Relaxed crystal structures

Au3In2 (P-3m1), relaxed in r2SCAN+rVV10:
{"group": "P-3m1", "cell": {"a": 4.587, "c": 5.708}, "sites": [["In", "2d", "1/3", "2/3", 0.3239], ["Au", "1a", 0, 0, 0], ["Au", "2d", "1/3", "2/3", 0.8086]]}

Ba3Pt2 (P-3m1), relaxed in r2SCAN+rVV10:
{"group": "P-3m1", "cell": {"a": 4.53, "c": 11.11}, "sites": [["Pt", "2d", "1/3", "2/3", 0.1696], ["Ba", "1a", 0, 0, 0], ["Ba", "2d", "1/3", "2/3", 0.688]]}

Ba2LaPt2 (P-3m1), relaxed in r2SCAN+rVV10:
{"group": "P-3m1", "cell": {"a": 4.431, "c": 10.848}, "sites": [["Pt", "2d", "1/3", "2/3", 0.144], ["La", "1a", 0, 0, 0], ["Ba", "2d", "1/3", "2/3", 0.6944]]}

Ba2LaPt2 (P-3m1), relaxed in LDA:
{"group": "P-3m1", "cell": {"a": 4.361, "c": 10.395}, "sites": [["Pt", "2d", "1/3", "2/3", 0.1469], ["La", "1a", 0, 0, 0], ["Ba", "2d", "1/3", "2/3", 0.6912]]}

Ba2ThAs2 (P-3m1), relaxed in PBEsol:
{"group": "P-3m1", "cell": {"a": 4.351, "c": 11.468}, "sites": [["As", "2d", "1/3", "2/3", 0.1426], ["Th", "1a", 0, 0, 0], ["Ba", "2d", "1/3", "2/3", 0.6902]]}

Na2LaPt2 (P-3m1), relaxed in r2SCAN+rVV10:
{"group": "P-3m1", "cell": {"a": 4.844, "c": 6.03}, "sites": [["Pt", "2d", "1/3", "2/3", 0.1333], ["La", "1a", 0, 0, 0], ["Na", "2d", "1/3", "2/3", 0.6263]]}

K2Pt3 (P-3m1), relaxed in r2SCAN+rVV10:
{"group": "P-3m1", "cell": {"a": 4.508, "c": 9.911}, "sites": [["Pt", "2d", "1/3", "2/3", 0.028], ["Pt", "1a", 0, 0, 0], ["K", "2d", "1/3", "2/3", 0.7325]]}

Ba2Ni3 (P-3m1), relaxed in PBEsol:
{"group": "P-3m1", "cell": {"a": 4.131, "c": 9.029}, "sites": [["Ni", "2d", "1/3", "2/3", 0.0319], ["Ni", "1a", 0, 0, 0], ["Ba", "2d", "1/3", "2/3", 0.7325]]}

CsPt2Sn2 (P-3m1), relaxed in r2SCAN:
{"group": "P-3m1", "cell": {"a": 4.297, "c": 9.414}, "sites": [["Sn", "2d", "1/3", "2/3", 0.3116], ["Cs", "1a", 0, 0, 0], ["Pt", "2d", "1/3", "2/3", 0.5968]]}

Pt2Pb3 (P-3m1), relaxed in r2SCAN+rVV10:
{"group": "P-3m1", "cell": {"a": 4.552, "c": 6.689}, "sites": [["Pt", "2d", "1/3", "2/3", 0.2041], ["Pb", "1a", 0, 0, 0], ["Pb", "2d", "1/3", "2/3", 0.6552]]}

Rh2Pb3 (P-3m1), relaxed in r2SCAN+rVV10:
{"group": "P-3m1", "cell": {"a": 4.665, "c": 5.735}, "sites": [["Rh", "2d", "1/3", "2/3", 0.1528], ["Pb", "1a", 0, 0, 0], ["Pb", "2d", "1/3", "2/3", 0.6522]]}

Pt3Pb2 (P-3m1), relaxed in r2SCAN+rVV10:
{"group": "P-3m1", "cell": {"a": 4.469, "c": 6.019}, "sites": [["Pb", "2d", "1/3", "2/3", 0.3187], ["Pt", "1a", 0, 0, 0], ["Pt", "2d", "1/3", "2/3", 0.8264]]}

Mg2Zr3 (P-3m1), relaxed in r2SCAN+rVV10:
{"group": "P-3m1", "cell": {"a": 3.195, "c": 13.042}, "sites": [["Mg", "2d", "1/3", "2/3", 0.3995], ["Zr", "1a", 0, 0, 0], ["Zr", "2d", "1/3", "2/3", 0.8042]]}

Yb2Th3 (P-3m1), relaxed in r2SCAN:
{"group": "P-3m1", "cell": {"a": 3.59, "c": 14.611}, "sites": [["Yb", "2d", "1/3", "2/3", 0.3969], ["Th", "1a", 0, 0, 0], ["Th", "2d", "1/3", "2/3", 0.8025]]}

Ca2Th3 (P-3m1), relaxed in r2SCAN+rVV10:
{"group": "P-3m1", "cell": {"a": 3.623, "c": 15.251}, "sites": [["Ca", "2d", "1/3", "2/3", 0.3915], ["Th", "1a", 0, 0, 0], ["Th", "2d", "1/3", "2/3", 0.8137]]}

Yb2Th3 (P-3m1), relaxed in r2SCAN+rVV10:
{"group": "P-3m1", "cell": {"a": 3.558, "c": 14.467}, "sites": [["Yb", "2d", "1/3", "2/3", 0.3974], ["Th", "1a", 0, 0, 0], ["Th", "2d", "1/3", "2/3", 0.8015]]}
